Relaxed surfaces of FeTe2 (Pnnm)

Miller indices refer to the conventional cell with roughly a = 5.3 Å, b = 6.3 Å, c = 3.9 Å. A slab's termination, or an adsorbate's site, needn't be the most stable one. Unless it was free, the lattice is the bulk crystal's, which may come from another functional.

A (231) slab (14 Fe and 28 Te atoms), relaxed in r2SCAN with the first 15 atoms held:
42
Lattice="9.033 0 0 -0.2853 9.3624 0 0 0 24.2441" pbc="T T F"
Te 7.753 0.895 10.293
Te 4.919 8.862 10.405
Te 0.387 4.024 10.56
Fe 0.987 6.461 11.1
Fe 5.503 6.461 11.1
Te 1.586 8.898 11.64
Te 6.087 4.06 11.796
Te 3.538 2.664 11.908
Te 7.754 7.188 12.064
Fe 4.122 0.263 12.604
Fe 8.638 0.263 12.604
Te 0.205 2.7 13.144
Te 4.421 7.225 13.299
Te 1.872 5.829 13.412
Te 6.373 0.991 13.567
Te 6.325 8.891 7.199
Te 8.255 2.592 7.327
Te 1.806 3.725 7.282
Te 3.149 7.214 7.577
Fe 4.398 0.025 8.211
Fe 8.732 0.175 8.223
Te 4.925 2.549 8.485
Te 0.148 7.137 8.759
Te 6.552 5.705 8.867
Te 2.052 0.902 8.978
Fe 2.642 3.292 9.622
Fe 7.176 3.291 9.607
Te 3.254 5.729 10.096
Fe 2.472 3.454 14.111
Fe 7.024 3.366 14.191
Te 7.607 5.829 14.726
Te 3.066 1.094 14.861
Te 0.293 8.9 14.897
Te 4.754 4.174 15.17
Fe 4.648 8.911 15.166
Fe 7.651 0.755 15.534
Fe 0.905 6.538 15.498
Fe 5.315 6.558 15.514
Te 1.458 4.205 16.411
Te 3.095 7.279 16.541
Te 7.884 2.931 16.567
Te 6.27 8.499 16.944

A (140) slab (28 Fe and 56 Te atoms), relaxed in r2SCAN:
84
Lattice="7.7594 0 0 0 21.8964 0 0 0 24.7368" pbc="T T F"
Te 0.021 5.671 7.347
Te 3.858 5.671 7.347
Te 1.94 16.737 7.342
Te 5.82 16.554 7.351
Fe 0.086 15.123 8.054
Fe 3.794 15.123 8.054
Te 1.94 13.353 8.168
Te 5.82 13.451 8.17
Te 3.998 2.833 8.25
Te 7.642 2.833 8.25
Fe 1.94 6.603 8.725
Fe 5.82 6.567 8.724
Te 1.94 21.55 8.685
Te 3.893 10.56 8.788
Te 7.746 10.56 8.788
Te 5.82 21.624 8.87
Fe 1.94 2.076 9.164
Fe -0.001 20.107 9.489
Fe 3.88 20.107 9.489
Te 1.94 18.45 9.735
Te 5.82 18.452 9.687
Te 3.885 7.854 9.842
Te 7.754 7.854 9.842
Fe 1.94 11.648 10.134
Fe 5.82 11.674 10.137
Te 1.94 4.877 10.42
Te 0.028 15.558 10.403
Te 3.852 15.558 10.403
Te 5.82 4.877 10.465
Fe 0.009 3.233 10.818
Fe 3.87 3.233 10.818
Te 5.82 1.579 11.194
Te 0.011 12.793 11.355
Te 3.868 12.793 11.355
Te 1.94 1.684 11.489
Fe 1.94 16.705 11.644
Fe 5.82 16.708 11.597
Te 1.94 9.897 11.944
Te 5.82 9.905 11.948
Te 0.003 20.597 11.877
Te 3.877 20.597 11.877
Fe 0 8.275 12.368
Fe 3.88 8.275 12.368
Te 1.94 6.646 12.789
Te 5.82 6.654 12.792
Te 3.883 17.85 12.86
Te 7.756 17.85 12.86
Fe 1.94 21.739 13.14
Fe 5.82 21.742 13.093
Te 5.82 14.867 13.248
Te 3.891 3.758 13.382
Te 7.748 3.758 13.382
Te 1.94 14.972 13.543
Fe 3.889 13.318 13.918
Fe 7.75 13.318 13.918
Te 3.908 0.993 14.334
Te 7.732 0.993 14.334
Te 1.94 11.674 14.272
Te 5.82 11.674 14.317
Fe 1.94 4.877 14.6
Fe 5.82 4.903 14.603
Te 0.006 8.697 14.895
Te 3.874 8.697 14.895
Te 1.94 19.996 15.049
Te 5.82 19.997 15.002
Fe 0.001 18.34 15.248
Fe 3.879 18.34 15.248
Fe 5.82 14.475 15.573
Te 0.014 5.991 15.949
Te 3.866 5.991 15.949
Te 1.94 16.823 15.866
Fe 5.82 9.948 16.012
Fe 1.94 9.983 16.013
Te 5.82 16.897 16.052
Te 0.118 13.718 16.486
Te 3.762 13.718 16.486
Te 1.94 3.1 16.567
Te 5.82 3.198 16.569
Fe 3.966 1.428 16.682
Fe 7.673 1.428 16.682
Te 3.901 10.88 17.39
Te 7.738 10.88 17.39
Te 5.82 21.711 17.395
Te 1.94 21.893 17.385

A (230) slab (28 Fe and 56 Te atoms), relaxed in r2SCAN:
84
Lattice="7.7594 0 0 0 20.095 0 0 0 25.6759" pbc="T T F"
Te 0.005 11.812 7.157
Te 3.874 11.812 7.157
Te 1.94 14.562 7.446
Te 5.82 14.65 7.578
Te 1.94 17.862 7.899
Te 5.82 17.793 8.026
Fe 0.03 16.195 8.088
Fe 3.849 16.195 8.088
Te 4.039 0.807 8.643
Te 7.6 0.807 8.643
Fe 1.94 12.166 8.74
Fe 5.82 12.206 8.713
Te 0.016 3.705 8.755
Te 3.864 3.705 8.755
Te 1.94 6.599 9.241
Te 5.82 6.603 9.235
Fe 1.94 19.936 9.272
Fe 0.001 8.214 9.73
Fe 3.878 8.214 9.73
Te 1.94 9.855 9.717
Te 5.82 9.865 9.701
Te 0.007 12.805 10.328
Te 3.872 12.805 10.328
Fe 1.94 4.231 10.399
Fe 5.82 4.217 10.395
Te 0.012 15.72 10.446
Te 3.867 15.72 10.446
Te 5.82 18.647 10.894
Fe 0.011 0.224 11.16
Fe 3.869 0.224 11.16
Te 1.94 18.644 11.241
Te 1.94 1.918 11.366
Te 5.82 1.905 11.42
Te 0.011 4.816 11.938
Te 3.869 4.816 11.938
Fe 1.94 16.307 12.028
Fe 5.82 16.315 11.996
Te 0.022 7.743 12.082
Te 3.857 7.743 12.082
Te 1.94 10.661 12.601
Te 5.82 10.673 12.584
Fe 0 12.329 12.838
Fe 3.88 12.329 12.838
Te 1.94 13.985 13.092
Te 5.82 13.997 13.075
Fe 5.82 8.351 13.648
Te 3.902 16.915 13.594
Te 7.737 16.915 13.594
Fe 1.94 8.342 13.68
Te 3.891 19.841 13.738
Te 7.749 19.841 13.738
Te 5.82 2.644 14.31
Te 1.94 2.658 14.256
Te 5.82 6.013 14.435
Fe 3.891 4.338 14.516
Fe 7.748 4.338 14.516
Te 1.94 6.01 14.782
Te 3.892 8.937 15.23
Te 7.747 8.937 15.23
Fe 1.94 0.345 15.281
Fe 5.82 0.331 15.277
Te 3.887 11.852 15.348
Te 7.752 11.852 15.348
Fe 3.881 16.443 15.946
Fe 7.758 16.443 15.946
Te 1.94 14.793 15.975
Te 5.82 14.802 15.959
Fe 5.82 4.721 16.404
Te 1.94 18.054 16.441
Te 5.82 18.058 16.435
Te 3.896 0.857 16.921
Te 7.743 0.857 16.921
Fe 5.82 12.492 16.936
Te 0.159 3.756 17.033
Te 3.72 3.756 17.033
Fe 1.94 12.451 16.963
Te 1.94 6.864 17.65
Fe 3.91 8.462 17.588
Fe 7.729 8.462 17.588
Te 5.82 6.796 17.777
Te 1.94 10.007 18.097
Te 5.82 10.095 18.23
Te 3.885 12.845 18.519
Te 7.754 12.845 18.519

A (230) slab (28 Fe and 56 Te atoms), relaxed in r2SCAN:
84
Lattice="7.7594 0 0 0 20.095 0 0 0 25.7976" pbc="T T F"
Te 0.015 3.648 7.139
Te 7.341 0.845 7.191
Te 1.931 6.541 7.679
Te 5.826 6.58 7.782
Te 1.961 9.818 8.051
Te 5.835 9.797 8.108
Fe 0.02 8.202 8.17
Fe 3.882 8.212 8.17
Te 4.052 12.886 8.711
Te 7.613 12.896 8.707
Te 0.024 15.798 8.813
Te 3.886 15.782 8.808
Fe 1.792 4.283 8.898
Fe 5.974 4.311 8.914
Te 5.76 18.659 9.244
Fe 1.951 11.936 9.35
Te 2.005 18.701 9.42
Fe 0.051 0.235 9.551
Fe 3.898 0.217 9.778
Te 1.966 1.908 9.752
Te 5.822 1.917 9.777
Te 3.876 4.805 10.323
Fe 1.956 16.369 10.446
Te 0.015 4.849 10.466
Te 3.881 7.73 10.539
Fe 5.827 16.298 10.459
Te 0.014 7.761 10.553
Te 5.823 10.657 10.98
Fe 0.021 12.328 11.226
Fe 3.879 12.325 11.233
Te 1.955 10.66 11.331
Te 1.952 14.028 11.43
Te 5.828 13.997 11.486
Te 0.009 16.93 11.976
Te 3.89 16.917 11.995
Fe 1.957 8.332 12.124
Fe 5.814 8.337 12.103
Te 0.014 19.849 12.067
Te 3.872 19.846 12.138
Te 1.933 2.662 12.634
Te 5.832 2.674 12.632
Fe 0.001 4.343 12.935
Fe 3.881 4.329 12.863
Te 1.952 5.998 13.165
Te 5.813 6.01 13.164
Fe 1.934 0.335 13.695
Fe 5.837 0.34 13.673
Te 3.894 8.918 13.731
Te 7.751 8.921 13.659
Te 0.01 11.85 13.803
Te 3.889 11.837 13.821
Te 1.948 14.77 14.312
Te 5.832 14.739 14.368
Te 5.835 18.107 14.466
Fe 0 16.442 14.564
Fe 3.901 16.439 14.572
Te 1.943 18.11 14.817
Te 3.893 0.911 15.245
Te 0.001 0.942 15.259
Te 3.895 3.823 15.332
Fe 1.948 12.469 15.339
Fe 5.836 12.398 15.352
Te 7.756 3.867 15.474
Te 1.942 6.755 16.02
Te 5.846 6.764 16.045
Fe 0.018 8.455 16.02
Fe 3.931 8.437 16.246
Te 5.885 10.066 16.377
Fe 5.831 16.831 16.448
Te 1.88 10.108 16.553
Fe 2.095 4.361 16.884
Fe 5.672 4.389 16.9
Te 0.006 12.985 16.989
Te 3.904 12.969 16.984
Te 0.172 15.881 17.087
Te 3.733 15.871 17.09
Fe 0.002 0.46 17.627
Fe 3.9 0.47 17.627
Te 5.84 18.949 17.746
Te 1.955 18.97 17.689
Te 1.946 2.092 18.016
Te 5.81 2.131 18.119
Te 3.462 7.827 18.607
Te 3.894 5.024 18.659

A (230) slab (28 Fe and 56 Te atoms), relaxed in r2SCAN:
84
Lattice="7.7594 0 0 0 20.095 0 0 0 25.7976" pbc="T T F"
Te 0.014 3.631 7.14
Te 7.422 0.826 7.183
Te 1.931 6.527 7.683
Te 5.826 6.567 7.759
Te 1.954 9.827 8.027
Te 5.831 9.788 8.11
Fe 0.022 8.193 8.17
Fe 3.874 8.206 8.17
Te 4.049 12.889 8.712
Te 7.61 12.899 8.709
Te 0.021 15.799 8.813
Te 3.881 15.784 8.807
Fe 1.791 4.282 8.902
Fe 5.977 4.307 8.913
Fe 1.947 11.937 9.344
Te 5.763 18.664 9.267
Te 2.008 18.692 9.389
Fe 0.044 0.238 9.567
Fe 3.896 0.22 9.775
Te 1.964 1.909 9.758
Te 5.818 1.916 9.775
Te 3.877 4.803 10.322
Fe 1.954 16.359 10.45
Te 0.012 4.848 10.468
Te 3.878 7.727 10.536
Fe 5.824 16.307 10.459
Te 0.012 7.758 10.551
Te 5.821 10.655 10.978
Fe 0.018 12.327 11.225
Fe 3.878 12.326 11.232
Te 1.954 10.656 11.324
Te 1.95 14.025 11.428
Te 5.826 14 11.485
Te 0.011 16.931 11.981
Te 3.884 16.918 11.999
Fe 1.954 8.331 12.121
Fe 5.812 8.337 12.099
Te 0.016 19.849 12.07
Te 3.867 19.845 12.136
Te 1.933 2.662 12.636
Te 5.83 2.673 12.632
Fe 0.001 4.343 12.936
Fe 3.881 4.329 12.862
Te 1.95 5.999 13.165
Te 5.813 6.01 13.161
Fe 1.933 0.335 13.699
Fe 5.834 0.341 13.676
Te 3.895 8.918 13.728
Te 7.747 8.922 13.661
Te 0.005 11.849 13.798
Te 3.89 11.836 13.817
Te 1.946 14.768 14.313
Te 5.83 14.742 14.37
Te 5.834 18.111 14.474
Fe 3.898 16.44 14.572
Fe 7.758 16.441 14.566
Te 1.941 18.112 14.82
Te 3.891 0.914 15.247
Te 7.758 0.945 15.261
Te 3.891 3.824 15.33
Fe 5.834 12.408 15.348
Fe 1.945 12.46 15.338
Te 7.756 3.869 15.475
Te 1.938 6.756 16.023
Te 5.843 6.763 16.04
Fe 0.016 8.452 16.022
Fe 3.924 8.435 16.23
Te 5.888 10.075 16.408
Te 1.883 10.104 16.531
Fe 5.827 16.83 16.453
Fe 2.097 4.366 16.885
Fe 5.67 4.39 16.895
Te 0.002 12.983 16.991
Te 3.901 12.968 16.984
Te 0.169 15.878 17.086
Te 3.73 15.868 17.089
Fe 3.902 0.479 17.628
Fe 7.754 0.466 17.627
Te 1.951 18.979 17.688
Te 5.834 18.94 17.77
Te 1.946 2.105 18.039
Te 5.811 2.145 18.115
Te 3.542 7.846 18.615
Te 3.894 5.041 18.657

A (131) slab (24 Fe and 48 Te atoms), relaxed in r2SCAN:
72
Lattice="6.5253 0 0 0.7899 22.503 0 0 0 24.6506" pbc="T T F"
Te 6.784 19.449 7.348
Te 3.387 3.204 7.553
Te 3.679 14.468 7.562
Te 0.358 8.455 7.79
Fe 5.515 4.311 8.225
Te 1.284 5.356 8.249
Te 4.343 11.047 8.226
Te 5.06 22.24 8.212
Fe 5.808 15.521 8.271
Te 1.543 16.609 8.324
Fe 4.718 8.754 8.965
Fe 4.971 19.801 8.997
Fe 7.196 21.098 9.09
Te 1.063 0.692 9.347
Te 1.325 11.86 9.299
Te 4.548 6.185 9.44
Te 4.846 17.359 9.52
Fe 3.364 1.694 9.744
Fe 3.647 12.936 9.752
Te 2.296 8.54 9.934
Te 2.65 19.782 9.906
Te 5.604 2.767 10.08
Te 5.937 13.965 10.121
Fe 2.301 6.056 10.582
Fe 2.581 17.263 10.602
Te 5.901 20.54 11.136
Te 2.361 3.58 11.188
Te 5.576 9.361 11.167
Te 2.659 14.784 11.222
Fe 1.36 10.401 11.429
Fe 1.771 21.687 11.447
Te 6.504 5.98 11.664
Te 6.834 17.171 11.723
Te 3.325 0.226 11.791
Te 3.66 11.456 11.803
Fe 6.566 3.496 12.295
Fe 6.879 14.691 12.355
Te 3.26 6.731 12.848
Te 0.086 1.016 12.928
Te 3.595 17.961 12.86
Te 6.941 12.206 12.987
Fe 5.56 7.785 13.221
Fe 5.939 19.003 13.204
Te 4.261 3.402 13.429
Te 1.344 8.826 13.484
Te 4.56 14.607 13.463
Te 1.809 20.149 13.514
Fe 4.34 0.923 14.049
Fe 4.619 12.13 14.068
Te 0.983 4.222 14.529
Te 1.316 15.419 14.571
Te 4.625 9.646 14.717
Te 5.06 20.907 14.744
Fe 3.274 5.251 14.898
Fe 3.556 16.493 14.906
Te 2.074 0.827 15.131
Te 2.373 12.002 15.21
Te 5.857 17.494 15.303
Te 5.595 6.327 15.352
Fe 7.039 19.592 15.56
Fe 2.202 9.433 15.686
Fe 2.739 20.889 15.654
Te 5.378 1.578 16.326
Fe 1.112 2.665 16.38
Te 2.578 7.14 16.425
Te 5.636 12.831 16.402
Fe 1.405 13.876 16.426
Te 2.65 18.45 16.438
Te 6.562 9.731 16.861
Te 3.242 3.719 17.088
Te 3.533 14.982 17.097
Te 0.926 21.24 17.303

A (231) slab (28 Fe and 56 Te atoms), relaxed in r2SCAN with the first 32 atoms held:
84
Lattice="9.3668 0 0 0.5503 18.0576 0 0 0 24.784" pbc="T T F"
Te 9.121 7.173 10.677
Te 9.396 16.202 10.677
Te 4.148 2.821 10.832
Te 4.423 11.85 10.832
Te 2.83 5.411 10.945
Te 3.106 14.44 10.945
Te 7.224 1.059 11.1
Te 7.499 10.088 11.1
Fe 0.275 0.386 11.64
Fe 0.413 4.901 11.64
Fe 0.55 9.415 11.64
Fe 0.688 13.93 11.64
Te 2.968 8.742 12.18
Te 3.243 17.771 12.18
Te 7.362 4.39 12.336
Te 7.637 13.419 12.336
Te 6.044 6.981 12.448
Te 6.32 16.009 12.448
Te 1.071 2.629 12.604
Te 1.346 11.657 12.604
Fe 3.489 1.956 13.144
Fe 3.627 6.47 13.144
Fe 3.764 10.984 13.144
Fe 3.902 15.499 13.144
Te 5.907 1.282 13.684
Te 6.182 10.311 13.684
Te 1.209 5.959 13.839
Te 1.484 14.988 13.839
Te 9.258 8.55 13.951
Te 9.534 17.579 13.951
Te 4.285 4.198 14.107
Te 4.56 13.227 14.107
Te 1.898 16.307 7.309
Te 2.977 4.057 7.635
Te 7.528 17.725 7.679
Te 5.815 2.357 7.839
Te 2.995 13.072 7.758
Te 7.255 8.745 7.858
Te 6.04 11.298 7.872
Te 1.289 7.265 8.13
Fe 3.432 1.87 8.731
Fe 3.808 15.294 8.732
Fe 9.693 17.48 8.721
Fe 3.407 6.212 8.751
Fe 3.663 10.865 8.778
Te 5.934 5.63 9.02
Fe 1.398 14.712 9.095
Te 6.179 14.663 9.065
Te 1.287 10.183 9.311
Te 1.017 1.385 9.351
Te 8.954 3.92 9.388
Te 9.205 12.866 9.394
Te 4.345 8.512 9.538
Te 4.604 17.574 9.513
Fe 6.552 3.321 10.145
Fe 6.826 12.379 10.145
Fe 7.037 16.921 10.065
Fe 6.722 7.878 10.161
Fe 6.969 12.54 14.621
Fe 7.154 17.051 14.632
Fe 6.705 3.512 14.672
Fe 6.846 8.032 14.666
Te 9.323 11.836 15.223
Te 9.118 2.864 15.286
Te 2.744 1.044 15.428
Te 4.413 7.531 15.376
Te 3.028 10.171 15.449
Te 4.77 16.536 15.375
Fe 3.2 14.719 15.619
Te 7.551 5.757 15.697
Te 7.8 14.757 15.654
Fe 0.355 0.487 16.025
Fe 0.617 9.509 16.022
Fe 0.765 14.079 16.029
Fe 0.645 5.185 16.058
Te 2.95 4.374 16.745
Te 7.372 0.003 16.94
Te 7.574 9.125 16.949
Te 6.311 11.645 16.889
Te 6.018 2.584 16.96
Te 1.187 7.384 17.096
Te 1.601 16.288 17.054
Te 2.673 12.988 17.2
Fe 3.651 2.136 17.35

A (131) slab (12 Fe and 24 Te atoms), relaxed in r2SCAN with the first 14 atoms held:
36
Lattice="6.5253 0 0 0.3949 11.2515 0 0 0 24.1083" pbc="T T F"
Te 5.58 2.79 10.051
Fe 2.307 6.062 10.594
Te 5.559 9.334 11.136
Te 2.317 3.574 11.226
Fe 1.351 10.391 11.459
Te 6.515 5.956 11.693
Te 3.273 0.196 11.783
Fe 6.525 3.468 12.325
Te 3.252 6.74 12.868
Te 6.536 0.979 12.957
Fe 5.569 7.796 13.191
Te 4.208 3.361 13.425
Te 1.361 8.852 13.515
Fe 4.219 0.873 14.057
Te 6.43 8.233 7.319
Te 3.382 3.239 7.554
Fe 5.508 4.345 8.212
Te 4.679 11.03 8.204
Te 1.264 5.401 8.292
Fe 4.622 8.597 8.977
Fe 6.831 9.869 9.065
Te 1.05 0.722 9.344
Te 4.544 6.159 9.505
Fe 3.339 1.713 9.743
Te 2.297 8.559 9.889
Te 0.951 4.195 14.551
Te 4.641 9.655 14.706
Fe 3.246 5.248 14.889
Te 1.984 0.763 15.193
Te 5.558 6.327 15.343
Fe 2.225 9.457 15.693
Te 5.262 1.582 16.383
Fe 1.037 2.641 16.399
Te 2.613 7.156 16.438
Te 6.583 9.742 16.865
Te 3.181 3.714 17.079

A (121) slab (10 Fe and 20 Te atoms), relaxed in r2SCAN:
30
Lattice="6.5253 0 0 -1.9118 8.8284 0 0 0 25.3041" pbc="T T F"
Te -0.169 6.615 7.23
Te 3.179 7.697 8.078
Te 3.217 1.028 8.32
Fe -0.123 4.511 8.438
Fe -0.963 8.667 8.393
Te -0.004 2.077 9.246
Te 4.14 4.522 9.293
Fe 4.184 2.211 10.419
Te 0.95 5.518 10.372
Fe 3.253 6.633 10.45
Te -0.97 7.692 10.621
Te 1.882 2.323 11.514
Te 2.321 8.728 11.545
Te 5.156 3.323 12.519
Fe 1.912 0.01 12.652
Fe 0.956 4.425 12.652
Te 3.281 5.526 12.785
Te 6.116 0.121 13.759
Te 0.03 6.526 13.79
Te 2.882 1.157 14.683
Fe 5.184 2.216 14.855
Te 0.962 3.331 14.932
Fe 4.253 6.638 14.885
Te 4.297 4.327 16.011
Te 1.916 6.773 16.058
Fe 2.875 0.182 16.911
Fe 2.035 4.338 16.866
Te -1.305 7.821 16.984
Te 5.258 1.152 17.226
Te 2.081 2.234 18.074

A (221) slab (24 Fe and 48 Te atoms), relaxed in r2SCAN:
72
Lattice="9.3668 0 0 3.4891 15.2192 0 0 0 24.9629" pbc="T T F"
Te 4.617 12.373 7.433
Te 10.411 13.78 7.513
Te 7.699 4.586 7.591
Te 4.031 6.325 7.682
Te 5.823 1.185 8.19
Te 2.754 2.896 8.153
Te 2.853 8.81 8.263
Te 9.073 10.518 8.271
Fe 6.687 11.492 8.283
Fe 9.844 3.91 8.384
Fe 3.467 0.608 9.032
Fe 12.333 13.57 8.966
Fe 9.826 8.261 9.13
Te 7.558 13.425 9.412
Te 10.507 5.911 9.517
Te 7.453 7.505 9.452
Te 1.112 0.003 9.571
Fe 9.933 12.56 9.732
Fe 3.454 4.987 9.761
Te 5.957 4.218 10.048
Te 9.028 2.486 10.148
Te 6.025 10.04 10.092
Te 2.902 11.68 10.371
Fe 6.592 1.781 10.63
Fe 3.601 9.357 10.72
Te 10.844 14.609 10.927
Te 4.296 6.958 11.161
Te 4.22 1.167 11.29
Te 10.579 8.786 11.386
Fe 6.718 6.193 11.528
Fe 3.794 13.789 11.582
Te 2.833 3.686 11.856
Te 9.244 11.315 11.922
Te 9.129 5.452 12.044
Te 6.191 13.05 11.988
Fe 9.794 3.029 12.502
Fe 6.826 10.625 12.461
Te 7.491 8.201 12.918
Te 1.062 0.603 12.975
Te 7.376 2.338 13.041
Te 4.421 9.967 13.107
Fe 9.902 7.46 13.435
Fe 6.948 15.084 13.381
Te 6.041 4.868 13.577
Te 3.034 12.487 13.673
Te 2.958 6.695 13.802
Te 9.265 14.264 14.035
Fe 3.653 4.296 14.243
Fe 10.028 11.873 14.333
Te 4.352 1.974 14.592
Te 7.593 11.168 14.815
Te 1.228 3.614 14.871
Te 10.663 9.436 14.915
Fe 6.687 1.093 15.231
Fe 3.799 8.667 15.202
Te 6.113 7.742 15.446
Te 6.141 13.651 15.392
Te 9.167 6.148 15.511
Te 9.062 0.228 15.551
Fe 6.794 5.393 15.833
Fe 3.786 13.046 15.931
Fe 4.287 0.084 15.997
Fe 6.776 9.744 16.579
Fe 0.566 2.161 16.68
Te 7.547 3.135 16.692
Te 4.401 4.844 16.7
Te 4.5 10.758 16.81
Te 10.797 12.468 16.772
Te 3.222 7.329 17.281
Te 8.921 9.067 17.372
Te 9.698 15.093 17.449
Te 2.636 1.28 17.53

A (210) slab (10 Fe and 20 Te atoms), relaxed in r2SCAN with the first 11 atoms held:
30
Lattice="3.8797 0 0 0 13.5495 0 0 0 26.1473" pbc="T T F"
Te 0 5.699 11.215
Te 1.94 11.171 11.761
Fe 1.94 0.168 11.967
Te 1.94 2.714 12.173
Te 0 8.187 12.72
Fe 0 4.063 13.177
Te 0 13.489 13.633
Te 1.94 5.413 14.18
Fe 1.94 7.958 14.386
Te 1.94 10.504 14.592
Te 0 2.428 15.139
Te 1.94 1.043 6.964
Te 0 5.727 7.838
Fe 0 1.994 8.451
Te 0 11.472 8.659
Fe 1.94 13.246 8.983
Te 1.94 3.399 9.302
Fe 1.94 5.924 9.519
Te 1.94 8.457 9.751
Te 0 0.519 10.332
Fe 0 9.786 10.716
Fe 0 11.819 15.525
Te 0 7.786 16.117
Fe 1.94 2.232 16.783
Te 1.94 13.124 16.868
Te 1.94 4.697 17.045
Te 0 10.304 17.491
Fe 0 6.138 17.95
Te 0 1.791 18.386
Te 1.94 6.853 19.309

A (231) slab (14 Fe and 28 Te atoms), relaxed in r2SCAN:
42
Lattice="9.033 0 0 -0.2853 9.3624 0 0 0 25.2076" pbc="T T F"
Te 6.551 0.081 6.997
Te 8.078 2.475 7.285
Fe 8.764 0.211 8.314
Fe 4.423 0.419 8.256
Te 4.86 2.751 8.675
Te 6.546 5.748 8.804
Te -0.034 7.194 8.775
Te 2.017 0.908 9.012
Fe 7.159 3.335 9.591
Fe 2.704 3.263 9.78
Te 3.219 5.705 10.085
Te 7.726 0.954 10.371
Te 4.899 8.892 10.386
Te 0.382 4.037 10.485
Fe 0.955 6.475 11.082
Fe 5.479 6.457 11.06
Te 1.593 8.898 11.621
Te 6.117 4.087 11.817
Te 3.565 2.67 11.96
Te 7.732 7.178 12.06
Fe 4.122 0.263 12.604
Fe 8.638 0.263 12.604
Te 0.227 2.711 13.147
Te 4.394 7.219 13.248
Te 1.842 5.802 13.391
Te 6.366 0.991 13.586
Fe 2.48 3.432 14.148
Fe 7.004 3.414 14.125
Te 7.577 5.851 14.723
Te 3.059 0.997 14.821
Te 0.233 8.935 14.836
Te 4.74 4.184 15.123
Fe 5.255 6.625 15.427
Fe 0.8 6.554 15.616
Te 5.942 8.981 16.196
Te 7.993 2.695 16.432
Te 1.413 4.141 16.404
Te 3.099 7.138 16.532
Fe 8.513 0.315 16.894
Fe 3.821 0.108 16.952
Te -0.119 7.414 17.923
Te 1.693 0.445 18.21

A (320) slab (28 Fe and 56 Te atoms), relaxed in r2SCAN:
84
Lattice="3.8797 0 0 0 42.9535 0 0 0 25.1055" pbc="T T F"
Te 1.94 1.691 6.708
Te 1.94 22.89 6.804
Te 0 11.98 7.453
Te 0 33.396 7.503
Fe 0 2.561 7.961
Fe 0 24.003 8.131
Te 1.94 9.084 8.509
Te 0 14.614 8.497
Te 0 36.045 8.509
Te 1.94 25.614 8.613
Te 1.94 30.528 8.607
Te 1.94 4.144 8.67
Te 0 20.02 8.779
Fe 1.94 6.645 8.907
Te 0 41.407 8.868
Fe 1.94 21.787 8.978
Fe 1.94 28.101 9.001
Fe 0 10.614 9.523
Fe 0 32.058 9.595
Te 0 1.111 9.965
Te 1.94 17.112 10.245
Te 0 22.839 10.178
Te 1.94 38.561 10.178
Fe 1.94 14.596 10.273
Fe 1.94 36.039 10.293
Te 0 6.544 10.396
Te 1.94 12.036 10.376
Te 1.94 33.494 10.404
Te 0 28.014 10.498
Fe 0 18.55 10.986
Fe 0 40.043 10.957
Te 1.94 3.657 11.622
Te 0 9.193 11.586
Fe 1.94 1.103 11.694
Te 1.94 25.196 11.742
Te 0 30.662 11.714
Te 1.94 20.046 11.816
Fe 1.94 22.59 11.827
Te 1.94 41.514 11.81
Te 0 14.554 11.923
Te 0 36.026 11.945
Fe 0 5.115 12.486
Fe 0 26.616 12.62
Te 0 17.177 13.183
Te 0 38.658 13.161
Fe 1.94 9.14 13.278
Te 1.94 11.685 13.289
Te 1.94 33.17 13.295
Te 0 1.069 13.391
Te 1.94 6.534 13.364
Fe 1.94 30.628 13.411
Te 0 22.537 13.52
Te 1.94 28.073 13.483
Fe 0 13.181 14.12
Fe 0 34.641 14.148
Te 0 3.717 14.608
Te 1.94 19.695 14.73
Te 0 25.186 14.71
Te 1.94 41.19 14.702
Fe 1.94 17.135 14.832
Fe 1.94 38.645 14.813
Te 0 8.892 14.928
Te 1.94 14.618 14.861
Te 1.94 36.123 14.927
Te 0 30.619 15.14
Fe 0 42.626 15.51
Fe 0 21.117 15.583
Fe 1.94 3.629 16.104
Fe 1.94 9.943 16.127
Fe 1.94 25.085 16.198
Te 0 33.277 16.237
Te 0 11.711 16.327
Te 1.94 27.586 16.435
Te 1.94 1.202 16.498
Te 1.94 6.116 16.493
Te 0 17.116 16.609
Te 1.94 22.646 16.596
Te 0 38.639 16.596
Fe 0 7.727 16.974
Fe 0 29.169 17.145
Te 0 41.288 17.603
Te 0 19.751 17.652
Te 1.94 8.84 18.302
Te 1.94 30.04 18.398
